Relaxed structures: P63/mmc MoS2(0001) on Pbam PbZrO3(100)

11 cells of MoS2(0001) on 1 of PbZrO3(100), with [5-4-10] along [001]; the film is strained by +4.3% and −3.4% in the plane and +0.6% along its normal. The learned potential PET-MAD placed the film on the substrate, for up to three pairs of terminations. DFT then relaxed up to 6 Å on each side of the interface, with the rest of the substrate held and the rest of the film rigid, and the same atoms of each slab alone.

The interface (44 Mo, 84 O, 28 Pb, 88 S and 28 Zr atoms), relaxed in r2SCAN+rVV10:
272
Lattice="8.193 0 0 0 11.8044 0 0 0 60.48" pbc="T T F"
O 0.007 1.377 7.543
O 4.104 1.502 7.598
Zr 2.041 1.475 8.136
Zr 6.163 1.473 8.136
Pb 8.182 10.057 8.22
Pb 4.089 4.586 8.41
O 2.058 3.02 9.247
O 6.141 3.011 9.256
O 6.246 11.742 9.332
O 1.964 11.758 9.347
O 2.587 5.87 9.539
O 5.597 5.867 9.539
O 1.409 8.964 9.522
O 6.775 8.955 9.523
Pb 8.192 7.52 10.621
Pb 4.096 7.162 10.686
O 4.095 3.99 10.885
Zr 1.996 4.463 10.924
Zr 6.194 4.461 10.923
O 8.192 4.584 10.88
Zr 2.071 10.354 10.895
Zr 6.12 10.352 10.897
O 4.096 9.983 11.016
Pb 8.191 1.55 11.164
Pb 4.093 1.709 11.233
O 0 10.818 11.308
O 1.896 2.721 12.153
O 6.296 2.724 12.157
O 2.292 5.879 12.408
O 5.897 5.881 12.406
O 1.703 8.872 12.424
O 6.491 8.872 12.423
O 2.407 11.7 12.469
O 5.786 11.702 12.465
O 0 1.11 13.544
Pb 0 10.284 13.599
Pb 4.096 10.354 13.557
O 4.096 1.858 13.687
Zr 2.051 7.371 13.788
Zr 6.142 7.371 13.788
Zr 2.051 1.469 13.888
Zr 6.142 1.469 13.888
O 4.096 7.76 13.99
Pb 0 4.382 14.077
Pb 4.096 4.452 14.12
O 0 7.013 14.132
O 1.786 3.086 15.127
O 6.407 3.086 15.127
O 2.232 0 15.308
O 5.961 0 15.308
O 2.439 5.902 15.308
O 5.754 5.902 15.308
O 1.786 8.718 15.49
O 6.407 8.718 15.49
O 0 4.792 16.484
Pb 0 7.422 16.54
Pb 4.096 7.352 16.497
O 4.096 4.045 16.627
Zr 2.051 10.335 16.729
Zr 6.142 10.335 16.729
Zr 2.051 4.433 16.828
Zr 6.142 4.433 16.828
O 4.096 9.947 16.93
Pb 0 1.52 17.017
Pb 4.096 1.45 17.06
O 0 10.694 17.073
O 1.786 2.816 18.067
O 6.407 2.816 18.067
O 2.439 0 18.249
O 5.754 0 18.249
O 2.232 5.902 18.249
O 5.961 5.902 18.249
O 1.786 8.989 18.43
O 6.407 8.989 18.43
O 0 1.11 19.424
Pb 4.096 10.354 19.437
Pb 0 10.284 19.48
O 4.096 1.858 19.567
Zr 2.051 7.371 19.669
Zr 6.142 7.371 19.669
Zr 2.051 1.469 19.769
Zr 6.142 1.469 19.769
O 4.096 7.76 19.87
Pb 0 4.382 19.957
Pb 4.096 4.452 20
O 0 7.013 20.013
O 1.786 3.086 21.007
O 6.407 3.086 21.007
O 2.232 0 21.189
O 5.961 0 21.189
O 2.439 5.902 21.189
O 5.754 5.902 21.189
O 1.786 8.718 21.371
O 6.407 8.718 21.371
O 0 4.792 22.365
Pb 0 7.422 22.42
Pb 4.096 7.352 22.377
O 4.096 4.045 22.507
Zr 2.051 10.335 22.609
Zr 6.142 10.335 22.609
Zr 2.051 4.433 22.709
Zr 6.142 4.433 22.709
Pb 4.106 1.337 22.843
O 4.096 9.947 22.811
Pb 8.186 1.446 22.971
O 8.192 10.633 22.952
O 2.391 0.137 23.992
O 5.821 0.14 23.997
O 1.661 2.954 24.101
O 6.541 2.961 24.112
O 2.255 5.93 24.092
O 5.925 5.928 24.096
O 1.892 9.121 24.368
O 6.286 9.118 24.373
O 0.007 0.972 25.259
Pb 4.097 10.051 25.27
O 4.086 7.778 25.415
Pb 8.184 10.228 25.356
O 4.106 1.842 25.482
Zr 2.107 1.466 25.59
Zr 6.106 1.462 25.612
Zr 6.169 7.346 25.574
Zr 2 7.353 25.563
O 8.181 7.335 25.67
Pb 0.004 4.249 25.815
Pb 4.078 4.665 25.777
O 1.456 2.865 26.945
O 6.793 2.841 26.972
O 2.605 5.967 26.955
O 5.546 5.965 26.966
O 1.958 0.047 27.14
O 6.221 0.04 27.143
O 2.214 8.79 27.251
O 5.945 8.77 27.264
Pb 0.051 1.67 28.183
Pb 4.07 7.189 28.16
Zr 2.047 10.339 28.359
Zr 6.115 10.328 28.365
O 8.173 10.336 28.803
O 4.079 10.401 28.921
S 4.005 0.45 31.341
S 6.98 1.514 31.347
S 1.785 2.588 31.332
S 4.755 3.657 31.328
S 7.737 4.73 31.326
S 2.517 5.805 31.33
S 5.511 6.868 31.331
S 0.294 7.95 31.323
S 3.241 9.016 31.348
S 6.245 10.094 31.33
S 1.069 11.177 31.341
Mo 5.766 0.085 32.884
Mo 0.566 1.16 32.883
Mo 3.542 2.231 32.895
Mo 6.516 3.308 32.883
Mo 1.303 4.374 32.882
Mo 4.283 5.446 32.878
Mo 7.269 6.521 32.882
Mo 2.044 7.588 32.893
Mo 5.021 8.657 32.87
Mo 8.02 9.739 32.87
Mo 2.809 10.818 32.906
S 4.021 0.445 34.45
S 6.991 1.513 34.432
S 1.773 2.587 34.436
S 4.759 3.666 34.436
S 7.736 4.734 34.432
S 2.523 5.798 34.435
S 5.502 6.877 34.427
S 0.282 7.956 34.433
S 3.273 9.014 34.442
S 6.247 10.089 34.415
S 1.031 11.172 34.434
S 5.835 0.082 37.531
S 0.622 1.155 37.531
S 3.601 2.228 37.531
S 6.58 3.302 37.531
S 1.367 4.375 37.531
S 4.346 5.448 37.531
S 7.325 6.521 37.531
S 2.111 7.594 37.531
S 5.091 8.667 37.531
S 8.07 9.74 37.531
S 2.856 10.813 37.531
Mo 4.074 0.44 39.083
Mo 7.053 1.513 39.083
Mo 1.84 2.586 39.083
Mo 4.819 3.659 39.083
Mo 7.798 4.732 39.083
Mo 2.584 5.805 39.083
Mo 5.564 6.878 39.083
Mo 0.35 7.952 39.083
Mo 3.329 9.025 39.083
Mo 6.309 10.098 39.083
Mo 1.095 11.171 39.083
S 5.834 0.081 40.637
S 0.62 1.154 40.637
S 3.599 2.227 40.637
S 6.578 3.3 40.637
S 1.365 4.374 40.637
S 4.344 5.447 40.637
S 7.323 6.52 40.637
S 2.11 7.593 40.637
S 5.089 8.666 40.637
S 8.068 9.739 40.637
S 2.854 10.812 40.637
S 4.076 0.434 43.771
S 7.055 1.507 43.771
S 1.841 2.58 43.771
S 4.821 3.654 43.771
S 7.8 4.727 43.771
S 2.586 5.8 43.771
S 5.566 6.873 43.771
S 0.352 7.946 43.771
S 3.331 9.019 43.771
S 6.31 10.092 43.771
S 1.097 11.165 43.771
Mo 5.838 0.077 45.322
Mo 0.624 1.151 45.322
Mo 3.603 2.224 45.322
Mo 6.583 3.297 45.322
Mo 1.369 4.37 45.322
Mo 4.348 5.443 45.322
Mo 7.328 6.516 45.322
Mo 2.114 7.589 45.322
Mo 5.093 8.662 45.322
Mo 8.072 9.736 45.322
Mo 2.859 10.809 45.322
S 4.077 0.435 46.875
S 7.057 1.508 46.875
S 1.843 2.581 46.875
S 4.822 3.655 46.875
S 7.801 4.728 46.875
S 2.588 5.801 46.875
S 5.567 6.874 46.875
S 0.353 7.947 46.875
S 3.333 9.02 46.875
S 6.312 10.093 46.875
S 1.098 11.166 46.875
S 5.877 0.082 49.925
S 0.663 1.155 49.925
S 3.642 2.228 49.925
S 6.621 3.301 49.925
S 1.408 4.374 49.925
S 4.387 5.447 49.925
S 7.366 6.52 49.925
S 2.152 7.593 49.925
S 5.132 8.667 49.925
S 8.111 9.74 49.925
S 2.897 10.813 49.925
Mo 4.114 0.441 51.478
Mo 7.093 1.514 51.478
Mo 1.879 2.587 51.478
Mo 4.858 3.66 51.478
Mo 7.838 4.733 51.478
Mo 2.624 5.806 51.478
Mo 5.603 6.88 51.478
Mo 0.39 7.953 51.478
Mo 3.369 9.026 51.478
Mo 6.348 10.099 51.478
Mo 1.134 11.172 51.478
S 5.874 0.081 53.03
S 0.66 1.154 53.03
S 3.639 2.228 53.03
S 6.619 3.301 53.03
S 1.405 4.374 53.03
S 4.384 5.447 53.03
S 7.364 6.52 53.03
S 2.15 7.593 53.03
S 5.129 8.666 53.03
S 8.108 9.739 53.03
S 2.895 10.813 53.03

The strained slab of P63/mmc MoS2(0001) alone (44 Mo and 88 S atoms), relaxed in r2SCAN+rVV10:
132
Lattice="8.193 0 0 0 11.8044 0 0 0 35.84" pbc="T T F"
S 4.014 0.436 7.095
S 6.993 1.509 7.095
S 1.78 2.582 7.095
S 4.759 3.655 7.095
S 7.738 4.728 7.094
S 2.525 5.802 7.095
S 5.504 6.874 7.095
S 0.291 7.948 7.095
S 3.269 9.021 7.095
S 6.248 10.094 7.095
S 1.035 11.167 7.095
Mo 5.773 0.078 8.648
Mo 0.559 1.151 8.648
Mo 3.538 2.224 8.648
Mo 6.518 3.297 8.647
Mo 1.304 4.37 8.647
Mo 4.283 5.444 8.648
Mo 7.262 6.517 8.648
Mo 2.049 7.59 8.648
Mo 5.028 8.663 8.648
Mo 8.007 9.736 8.647
Mo 2.793 10.809 8.648
S 4.011 0.438 10.199
S 6.989 1.51 10.198
S 1.776 2.584 10.199
S 4.756 3.657 10.198
S 7.735 4.73 10.199
S 2.522 5.802 10.198
S 5.5 6.876 10.199
S 0.287 7.95 10.199
S 3.266 9.023 10.199
S 6.245 10.096 10.199
S 1.032 11.168 10.199
S 5.804 0.084 13.247
S 0.59 1.157 13.247
S 3.57 2.23 13.247
S 6.549 3.303 13.247
S 1.335 4.376 13.247
S 4.314 5.449 13.247
S 7.294 6.522 13.247
S 2.08 7.596 13.247
S 5.059 8.669 13.247
S 8.038 9.742 13.247
S 2.825 10.815 13.247
Mo 4.043 0.441 14.799
Mo 7.022 1.514 14.799
Mo 1.808 2.587 14.799
Mo 4.787 3.661 14.799
Mo 7.767 4.734 14.799
Mo 2.553 5.807 14.799
Mo 5.532 6.88 14.799
Mo 0.318 7.953 14.799
Mo 3.298 9.026 14.799
Mo 6.277 10.099 14.799
Mo 1.063 11.172 14.799
S 5.802 0.083 16.353
S 0.588 1.156 16.353
S 3.568 2.229 16.353
S 6.547 3.302 16.353
S 1.333 4.375 16.353
S 4.312 5.448 16.353
S 7.292 6.521 16.353
S 2.078 7.594 16.353
S 5.057 8.668 16.353
S 8.037 9.741 16.353
S 2.823 10.814 16.353
S 4.044 0.435 19.487
S 7.024 1.509 19.487
S 1.81 2.582 19.487
S 4.789 3.655 19.487
S 7.768 4.728 19.487
S 2.555 5.801 19.487
S 5.534 6.874 19.487
S 0.32 7.947 19.487
S 3.3 9.021 19.487
S 6.279 10.094 19.487
S 1.065 11.167 19.487
Mo 5.806 0.079 21.038
Mo 0.593 1.152 21.038
Mo 3.572 2.225 21.038
Mo 6.551 3.298 21.038
Mo 1.338 4.371 21.038
Mo 4.317 5.444 21.038
Mo 7.296 6.518 21.038
Mo 2.082 7.591 21.038
Mo 5.062 8.664 21.038
Mo 8.041 9.737 21.038
Mo 2.827 10.81 21.038
S 4.046 0.437 22.591
S 7.025 1.51 22.591
S 1.811 2.583 22.591
S 4.791 3.656 22.591
S 7.77 4.729 22.591
S 2.556 5.802 22.591
S 5.535 6.875 22.591
S 0.322 7.948 22.591
S 3.301 9.022 22.591
S 6.28 10.095 22.591
S 1.067 11.168 22.591
S 5.845 0.083 25.641
S 0.631 1.156 25.641
S 3.611 2.229 25.641
S 6.59 3.302 25.641
S 1.376 4.375 25.641
S 4.356 5.449 25.641
S 7.335 6.522 25.641
S 2.121 7.595 25.641
S 5.1 8.668 25.641
S 8.079 9.741 25.641
S 2.866 10.814 25.641
Mo 4.082 0.442 27.194
Mo 7.061 1.515 27.194
Mo 1.848 2.588 27.194
Mo 4.827 3.662 27.194
Mo 7.806 4.735 27.194
Mo 2.592 5.808 27.194
Mo 5.572 6.881 27.194
Mo 0.358 7.954 27.194
Mo 3.337 9.027 27.194
Mo 6.316 10.1 27.194
Mo 1.103 11.174 27.194
S 5.842 0.083 28.746
S 0.629 1.156 28.746
S 3.608 2.229 28.746
S 6.587 3.302 28.746
S 1.373 4.375 28.746
S 4.353 5.448 28.746
S 7.332 6.521 28.746
S 2.118 7.595 28.746
S 5.098 8.668 28.746
S 8.077 9.741 28.746
S 2.863 10.814 28.746
